Relaxed structures from a DFT study of randomly placed Pd vacancies in PdSi (Pnma); 6.2 per 100 lattice sites, or 12% of the Pd sites

They can include metastable forms, forms that only their symmetry keeps from distorting, and reference structures, such as a clean host or a free molecule. Many lattices were held, and may come from another functional. Learned potentials proposed many of the starting structures, and made any amorphous part.

A periodic cell (84 Pd and 96 Si atoms), relaxed in PBEsol with the lattice free:
180
Lattice="5.586 -0.0085 -12.3234 11.1437 6.5164 6.154 5.5722 -13.0191 -0.0152" pbc="T T T"
Si 7.428 -4.064 -12.122
Pd 11.127 -12.331 -11.156
Pd 11.129 -8.974 -11.173
Pd 8.39 -5.613 -10.42
Pd 8.443 -2.479 -10.448
Pd 8.388 0.761 -10.422
Si 10.125 -10.656 -9.689
Si 10.108 -7.308 -9.717
Si 10.215 -0.87 -9.664
Si 10.17 2.406 -9.649
Si 10.231 -4.024 -9.479
Si 6.527 -5.609 -8.889
Si 12.144 -5.526 -8.89
Si 6.596 -2.457 -8.894
Si 12.109 -8.937 -8.846
Si 6.511 0.716 -8.847
Si 12.152 -2.682 -8.716
Si 12.192 0.79 -8.736
Pd 8.317 -10.674 -8.052
Pd 13.867 -10.641 -8.124
Pd 8.312 -7.261 -8.08
Pd 13.864 -7.187 -8.111
Pd 13.994 -4.117 -8.064
Pd 8.36 -0.837 -8.071
Pd 13.882 2.522 -8.096
Pd 8.331 -4.031 -8.034
Pd 11.085 -10.616 -7.371
Pd 11.11 -7.222 -7.391
Pd 16.758 -4.173 -7.375
Pd 5.55 -4.057 -7.357
Pd 5.529 -0.909 -7.371
Pd 11.157 -0.94 -7.367
Pd 16.705 -0.75 -7.356
Pd 11.147 2.549 -7.352
Si 9.281 -12.438 -6.654
Si 14.912 -8.888 -6.725
Si 20.446 -5.582 -6.67
Si 14.922 -2.306 -6.688
Si 14.828 0.734 -6.666
Si 9.322 -8.933 -6.613
Si 15.03 -5.765 -6.588
Si 9.402 -5.607 -6.619
Si 9.408 0.799 -6.597
Si 9.312 -2.461 -6.411
Si 14.871 4.034 -6.418
Si 12.939 -4.053 -5.856
Si 18.627 -4.112 -5.92
Si 13.077 -0.83 -5.94
Si 12.952 -10.635 -5.799
Si 12.916 -7.249 -5.783
Si 7.362 -10.556 -5.734
Si 18.583 -7.522 -5.712
Si 7.339 -7.226 -5.732
Si 7.385 -3.883 -5.661
Si 7.401 -1.054 -5.672
Si 18.515 -0.756 -5.717
Si 12.96 2.73 -5.592
Pd 16.663 -8.84 -5.081
Pd 11.178 -8.949 -5.045
Pd 16.831 -5.833 -5.016
Pd 11.188 -5.574 -5.027
Pd 5.511 -2.511 -4.996
Pd 11.235 -2.47 -4.98
Pd 16.759 -2.434 -5.041
Pd 5.57 0.772 -5.009
Pd 11.247 0.829 -5.033
Pd 16.705 0.967 -5.004
Pd 16.78 4.021 -4.991
Pd 8.384 -8.926 -4.257
Pd 13.95 -8.935 -4.343
Pd 14.015 -5.667 -4.277
Pd 8.405 -5.595 -4.316
Pd 14.017 -2.473 -4.254
Pd 19.503 -2.457 -4.25
Pd 8.393 0.699 -4.3
Pd 8.396 -12.175 -4.216
Pd 19.546 -5.838 -4.225
Pd 13.963 0.956 -4.245
Si 15.719 -0.734 -3.556
Si 10.184 2.482 -3.553
Si 10.159 -10.581 -3.52
Si 15.773 -7.371 -3.462
Si 10.177 -7.278 -3.521
Si 4.567 -4.191 -3.464
Si 15.811 -4.111 -3.527
Si 10.136 -3.977 -3.509
Si 4.527 -0.867 -3.524
Si 10.192 -0.817 -3.545
Si 15.378 2.705 -3.372
Si 15.368 5.378 -3.401
Si 6.527 -5.708 -2.844
Si 6.649 -2.474 -2.823
Si 6.556 -12.256 -2.686
Si 6.536 -8.906 -2.657
Si 12.134 -8.939 -2.712
Si 12.165 -5.684 -2.68
Si 12.207 -2.43 -2.661
Si 17.687 -2.383 -2.668
Si 6.588 0.778 -2.673
Si 12.169 0.913 -2.664
Si 17.761 -5.798 -2.619
Si 12.867 4.038 -2.369
Pd 8.344 -4.008 -1.953
Pd 8.35 -0.934 -1.969
Pd 8.332 2.444 -1.965
Pd 8.326 -10.546 -1.876
Pd 8.328 -7.273 -1.94
Pd 13.91 -7.337 -1.941
Pd 13.945 -4.091 -1.891
Pd 2.75 -0.922 -1.915
Pd 13.914 -0.703 -1.924
Pd 5.551 -10.607 -1.205
Pd 11.143 -10.577 -1.183
Pd 16.736 -7.456 -1.218
Pd 5.548 -7.283 -1.155
Pd 11.127 -7.311 -1.169
Pd 5.608 -4.078 -1.235
Pd 11.138 -4.065 -1.163
Pd 16.694 -4.034 -1.165
Pd 5.563 -0.883 -1.228
Pd 11.132 -0.804 -1.192
Pd 16.672 -0.662 -1.172
Pd 11.095 2.526 -1.245
Si 14.794 3.989 -0.69
Si 3.719 -5.494 -0.526
Si 3.771 -2.659 -0.537
Si 9.323 -8.901 -0.412
Si 14.961 -5.747 -0.417
Si 9.377 -2.453 -0.381
Si 14.926 -2.376 -0.42
Si 3.788 0.765 -0.432
Si 9.324 0.796 -0.449
Si 14.919 0.992 -0.394
Si 9.303 -5.692 -0.256
Si 9.253 4.043 -0.246
Si 12.995 2.404 0.162
Si 13.052 5.656 0.3
Si 7.372 -0.854 0.421
Si 1.789 -0.849 0.398
Si 12.994 -0.777 0.417
Si 7.343 -10.579 0.456
Si 13.005 -7.5 0.492
Si 7.368 -7.11 0.5
Si 7.448 -4.247 0.478
Si 12.961 -4.085 0.451
Si 7.395 2.61 0.527
Pd 16.782 -5.736 1.147
Pd 5.607 -2.475 1.132
Pd 11.149 -8.927 1.196
Pd 11.196 -5.729 1.199
Pd 5.551 -5.626 1.168
Pd 11.211 -2.356 1.202
Pd 16.737 -2.318 1.188
Pd 5.607 0.782 1.168
Pd 11.162 0.792 1.172
Pd 11.188 4.046 1.18
Pd 8.376 -8.853 1.902
Pd 13.957 -5.752 1.92
Pd 8.38 -2.509 1.934
Pd 13.986 -2.479 1.949
Pd 8.359 0.826 1.912
Pd 13.922 0.924 1.928
Pd 13.941 3.904 1.875
Si 15.712 -7.387 2.617
Si 10.204 -4.088 2.625
Si 15.74 -0.556 2.557
Si 10.052 2.483 2.599
Si 15.655 -4.082 2.707
Si 10.196 -7.27 2.81
Si 10.025 -0.813 2.768
Si 12.12 -8.775 3.481
Si 12.129 0.89 3.49
Si 12.187 3.978 3.484
Si 12.132 -5.935 3.626
Si 12.204 -2.474 3.564
Pd 13.947 -7.373 4.262
Pd 13.917 -0.763 4.263
Pd 11.061 2.461 4.929
Pd 11.098 5.644 4.96
Si 14.865 -2.566 5.621

A periodic cell (84 Pd and 96 Si atoms), relaxed in PBEsol with the lattice free:
180
Lattice="-0.012 -0.0043 -12.3193 -11.1359 -9.8119 -0.0137 -11.1434 9.82 -0.0078" pbc="T T T"
Si -14.918 -0.84 -11.959
Si -14.937 2.497 -11.98
Si -15.057 5.761 -11.975
Si -14.937 -4.137 -11.877
Si -9.421 -4.141 -11.945
Si -9.383 -0.802 -11.888
Si -9.37 2.474 -11.89
Si -9.366 5.821 -11.904
Si -9.273 -7.167 -11.818
Si -20.417 -1.012 -11.839
Si -3.746 -0.646 -11.838
Si -3.734 2.253 -11.844
Pd -11.087 -9.006 -11.164
Pd -11.121 -2.407 -11.156
Pd -5.542 -2.38 -11.154
Pd -16.699 0.812 -11.195
Pd -5.539 4.017 -11.151
Pd -11.133 -5.694 -11.149
Pd -16.691 -2.489 -11.107
Pd -5.573 0.802 -11.114
Pd -16.703 4.119 -11.129
Pd -11.108 4.079 -11.146
Pd -11.118 7.315 -11.123
Pd -19.472 0.802 -10.47
Pd -13.927 0.848 -10.487
Pd -13.906 -5.837 -10.429
Pd -8.358 -2.481 -10.426
Pd -13.886 -2.445 -10.439
Pd -2.762 -2.375 -10.433
Pd -8.331 0.817 -10.448
Pd -13.918 4.068 -10.438
Pd -8.335 4.192 -10.399
Si -12.058 -0.6 -9.777
Si -12.138 -7.427 -9.71
Si -12.132 -4.066 -9.668
Si -6.612 -4.069 -9.737
Si -17.787 -0.889 -9.71
Si -1.027 -0.77 -9.689
Si -12.065 2.294 -9.74
Si -17.762 2.475 -9.713
Si -12.183 5.701 -9.688
Si -6.671 5.709 -9.632
Si -6.723 -0.815 -9.528
Si -6.533 2.452 -9.472
Si -10.046 -5.719 -8.962
Si -10.205 0.862 -8.977
Si -4.599 0.963 -8.855
Si -10.048 7.324 -8.903
Si -15.688 -2.475 -8.849
Si -10.101 -2.41 -8.77
Si -4.605 -2.365 -8.841
Si -21.249 0.805 -8.849
Si -15.812 0.753 -8.847
Si -4.628 3.851 -8.752
Si -15.734 4.072 -8.83
Si -10.101 4.138 -8.777
Pd -8.383 -7.297 -8.089
Pd -13.965 -4.112 -8.096
Pd -8.376 -4.091 -8.105
Pd -19.533 -0.968 -8.089
Pd -13.925 -0.771 -8.104
Pd -2.852 -0.672 -8.103
Pd -13.945 2.399 -8.084
Pd -2.786 2.377 -8.051
Pd -8.419 2.46 -8.058
Pd -13.994 5.741 -8.093
Pd -11.143 -7.338 -7.375
Pd -11.159 -4.155 -7.367
Pd -16.727 -4.139 -7.414
Pd -5.618 -4.054 -7.386
Pd -11.117 -0.759 -7.374
Pd -11.202 5.77 -7.421
Pd -11.174 8.996 -7.357
Pd -16.771 -0.975 -7.327
Pd -5.631 -0.698 -7.348
Pd -16.763 2.432 -7.347
Pd -11.153 2.445 -7.291
Si -7.429 -2.278 -6.677
Si -7.443 4.25 -6.726
Si -12.938 -5.732 -6.561
Si -7.372 -5.678 -6.565
Si -18.526 -2.675 -6.621
Si -12.887 -2.444 -6.649
Si -18.522 0.761 -6.619
Si -12.944 0.807 -6.557
Si -12.944 4.073 -6.6
Si -12.973 7.415 -6.597
Si -7.453 0.789 -6.53
Si -1.757 0.82 -6.534
Si -9.304 5.654 -5.954
Si -14.966 -4.087 -5.752
Si -9.338 -4.04 -5.754
Si -20.491 -0.857 -5.758
Si -9.246 -0.722 -5.847
Si -3.875 2.509 -5.816
Si -14.945 5.746 -5.777
Si -9.315 -7.34 -5.724
Si -14.974 -0.896 -5.733
Si -3.791 -0.821 -5.727
Si -14.964 2.465 -5.727
Si -9.301 2.326 -5.629
Pd -11.076 -8.992 -4.98
Pd -11.077 -5.726 -4.995
Pd -11.103 -2.427 -5.027
Pd -5.589 -2.444 -5.036
Pd -16.706 0.696 -4.994
Pd -11.082 0.765 -4.97
Pd -5.581 0.892 -4.995
Pd -16.695 4.15 -5.025
Pd -5.61 4.123 -5.03
Pd -11.12 4.167 -5.016
Pd -11.119 7.328 -5.018
Pd -13.863 -5.688 -4.252
Pd -13.874 -2.5 -4.32
Pd -19.459 0.797 -4.273
Pd -13.916 0.819 -4.263
Pd -2.767 0.84 -4.269
Pd -13.912 4.123 -4.254
Pd -8.372 7.279 -4.305
Pd -8.323 -5.666 -4.239
Pd -8.364 -2.395 -4.23
Pd -8.377 4.089 -4.238
Pd -13.911 7.324 -4.246
Si -17.656 -3.941 -3.601
Si -17.674 -1.063 -3.622
Si -6.626 -0.762 -3.564
Si -6.659 2.46 -3.577
Si -12.097 -7.349 -3.481
Si -12.128 -0.844 -3.48
Si -0.978 -0.845 -3.486
Si -17.704 2.459 -3.541
Si -12.113 2.481 -3.536
Si -12.037 -4.051 -3.336
Si -6.501 -4.037 -3.332
Si -12.027 5.723 -3.307
Si -15.802 -2.483 -2.883
Si -10.051 0.818 -2.773
Si -15.745 -5.729 -2.703
Si -4.589 0.803 -2.686
Si -10.198 -5.537 -2.583
Si -10.175 -2.604 -2.555
Si -4.628 -2.604 -2.589
Si -21.255 0.807 -2.617
Si -15.77 0.84 -2.636
Si -15.79 4.307 -2.607
Si -10.157 4.262 -2.571
Si -10.194 7.18 -2.592
Pd -8.394 -7.341 -1.951
Pd -19.502 -0.879 -1.976
Pd -13.97 -4.051 -1.881
Pd -13.996 -0.831 -1.936
Pd -2.802 -0.83 -1.919
Pd -8.378 -0.742 -1.93
Pd -13.957 2.449 -1.93
Pd -8.388 2.397 -1.941
Pd -2.804 2.451 -1.918
Pd -13.933 5.731 -1.854
Pd -8.34 5.756 -1.871
Pd -8.372 -4.1 -1.835
Pd -11.14 -7.294 -1.166
Pd -16.738 -4.087 -1.175
Pd -16.767 -0.885 -1.185
Pd -5.574 -0.852 -1.197
Pd -11.157 -0.797 -1.191
Pd -5.574 2.435 -1.191
Pd -11.144 2.466 -1.205
Pd -16.787 2.586 -1.194
Pd -11.128 8.92 -1.153
Si -12.901 -5.674 -0.471
Si -12.862 -2.46 -0.466
Si -7.324 -2.448 -0.451
Si -18.501 0.809 -0.52
Si -12.858 4.106 -0.457
Si -12.839 0.832 -0.386
Si -7.366 0.822 -0.423
Si -7.367 4.058 -0.412
Si -12.889 7.33 -0.437
Si -1.822 0.804 -0.298
Si -7.444 -5.726 -0.247
Si -18.569 -2.436 -0.246

A periodic cell (84 Pd and 96 Si atoms), relaxed in PBEsol with the lattice free:
180
Lattice="0.0142 6.5656 -12.2703 11.0633 6.5776 6.1289 11.0794 -6.5804 -6.1555" pbc="T T T"
Si 10.132 2.221 -15.872
Si 12.011 0.879 -15.074
Pd 8.264 2.431 -14.213
Pd 13.79 2.54 -14.228
Pd 11.086 -0.855 -13.537
Pd 16.595 2.406 -13.469
Pd 11.034 2.559 -13.464
Si 3.912 3.856 -12.984
Si 9.353 0.842 -12.712
Si 14.792 0.845 -12.69
Si 9.293 4.121 -12.716
Si 14.827 4.077 -12.636
Si 18.449 5.721 -12.068
Si 7.293 2.494 -11.974
Si 12.857 -0.792 -11.851
Si 12.836 2.466 -11.89
Si 12.887 5.742 -11.779
Si 7.362 5.876 -11.789
Si 1.149 5.721 -11.252
Pd 5.55 4.028 -11.19
Pd 11.088 -2.461 -11.146
Pd 11.117 0.834 -11.119
Pd 16.685 4.039 -11.104
Pd 11.113 4.107 -11.064
Pd 5.554 7.394 -11.078
Pd 11.1 7.373 -11.056
Pd 16.671 7.359 -11.135
Pd 8.37 0.855 -10.414
Pd 2.75 4.092 -10.418
Pd 8.361 4.146 -10.393
Pd 19.485 4.159 -10.372
Pd 19.399 7.312 -10.421
Pd 2.789 7.411 -10.418
Pd 13.823 0.936 -10.285
Pd 13.855 3.983 -10.278
Pd 13.895 7.529 -10.291
Si 21.278 5.819 -9.818
Si 4.565 5.695 -9.656
Si 15.602 5.723 -9.656
Si 10.036 9.043 -9.685
Si 10.142 -0.768 -9.59
Si 4.564 2.493 -9.623
Si 10.114 5.745 -9.607
Si 4.526 9.096 -9.645
Si 15.59 2.443 -9.515
Si 10.252 2.436 -9.438
Si 15.548 9.062 -9.003
Si 6.514 0.825 -8.851
Si 0.915 4.008 -8.89
Si 6.647 7.447 -8.908
Si 12.007 -2.451 -8.772
Si 17.641 4.144 -8.79
Si 6.56 4.154 -8.794
Si 17.465 7.525 -8.774
Si 17.662 0.742 -8.749
Si 12.068 7.431 -8.712
Si 12.174 3.837 -8.51
Si 12.259 1.113 -8.378
Pd 8.284 -0.798 -8.062
Pd 8.317 2.421 -8.05
Pd 2.738 5.771 -8.059
Pd 19.381 5.815 -8.065
Pd 8.293 5.859 -8.075
Pd 13.816 -0.868 -8.041
Pd 19.405 2.377 -8.032
Pd 2.724 2.536 -8.014
Pd 13.815 5.796 -8.023
Pd 8.305 9.072 -8.021
Pd 16.575 -0.878 -7.354
Pd 11.043 -4.21 -7.307
Pd 5.531 -0.815 -7.321
Pd 11.054 -0.751 -7.256
Pd 5.536 2.483 -7.315
Pd 16.601 2.479 -7.337
Pd 11.063 5.668 -7.297
Pd 5.513 5.844 -7.322
Pd 16.57 5.754 -7.309
Pd 11.073 9.144 -7.338
Si 14.916 7.675 -6.848
Si 14.763 0.957 -6.681
Si 20.416 4.088 -6.669
Si 9.269 -2.515 -6.616
Si 3.734 0.845 -6.584
Si 14.737 3.984 -6.629
Si 9.313 4.064 -6.624
Si 3.756 4.159 -6.545
Si 9.342 7.443 -6.54
Si 9.294 10.842 -6.526
Si 14.727 -2.487 -6.38
Si 9.192 0.816 -6.378
Si 12.828 2.43 -6.237
Si 1.586 2.47 -5.852
Si 12.982 9.086 -5.919
Si 18.409 5.779 -5.763
Si 12.884 -4.002 -5.664
Si 18.463 2.423 -5.713
Si 7.352 5.754 -5.745
Si 12.878 5.778 -5.664
Si 7.383 9.023 -5.668
Si 12.87 -1.018 -5.604
Si 7.341 -0.676 -5.628
Si 7.381 2.34 -5.64
Pd 11.161 3.952 -5.063
Pd 16.604 7.5 -5.071
Pd 11.052 -2.571 -4.978
Pd 16.652 0.792 -5.037
Pd 5.551 0.861 -4.963
Pd 11.114 0.945 -5.01
Pd 5.572 4.149 -4.967
Pd 16.641 4.085 -4.993
Pd 11.146 7.477 -5.003
Pd 5.565 7.421 -4.922
Pd 8.319 -2.414 -4.265
Pd 13.859 0.78 -4.304
Pd 2.801 0.919 -4.28
Pd 13.902 4.049 -4.26
Pd 2.764 4.052 -4.26
Pd 19.425 4.125 -4.268
Pd 19.429 0.681 -4.24
Pd 8.342 4.129 -4.25
Pd 8.382 7.289 -4.193
Pd 13.848 7.482 -4.222
Si 15.535 -0.871 -3.604
Si 10.056 -0.759 -3.594
Si 15.586 5.783 -3.582
Si 4.544 -0.838 -3.533
Si 10.034 2.444 -3.535
Si 15.637 2.403 -3.524
Si 21.159 2.406 -3.544
Si 10.123 5.709 -3.514
Si 4.501 5.767 -3.489
Si 10.148 9.16 -3.454
Si 4.571 2.506 -3.443
Si 12.088 -2.43 -2.79
Si 6.621 0.831 -2.758
Si 17.623 0.722 -2.685
Si 12.063 0.78 -2.697
Si 12.047 4.065 -2.71
Si 17.622 4.099 -2.661
Si 6.464 -2.563 -2.584
Si 17.649 -2.458 -2.65
Si 1.038 0.764 -2.62
Si 6.573 4.087 -2.597
Si 12.004 7.592 -2.619
Pd 2.784 -0.918 -1.958
Pd 8.287 -0.751 -1.963
Pd 13.815 -0.934 -1.932
Pd 19.359 2.333 -1.926
Pd 13.791 2.426 -1.933
Pd 2.713 2.496 -1.897
Pd 8.286 2.45 -1.938
Pd 13.832 5.725 -1.904
Pd 16.553 -0.861 -1.25
Pd 5.537 -0.77 -1.177
Pd 11.038 -0.819 -1.19
Pd 11.011 2.412 -1.186
Pd 16.585 2.427 -1.206
Pd 11.102 5.786 -1.25
Pd 5.499 2.391 -1.149
Si 9.275 4.273 -0.576
Si 9.281 7.201 -0.538
Si 20.379 0.615 -0.436
Si 3.639 0.742 -0.438
Si 14.798 0.776 -0.397
Si 14.853 4.067 -0.422
Si 9.186 0.826 -0.246
Si 7.425 5.713 0.193
Si 12.841 2.442 0.373
Si 18.4 2.446 0.41
Si 12.912 5.718 0.446
Si 7.38 2.324 0.51
Pd 11.092 4.147 1.123
Pd 5.577 4.111 1.173
Pd 16.667 4.069 1.162
Pd 11.087 7.327 1.156
Pd 13.922 3.937 1.914
Pd 8.33 4.144 1.898
Si 10.033 5.701 2.766
Si 12.101 4.095 3.463
Pd 11.094 5.706 5.006
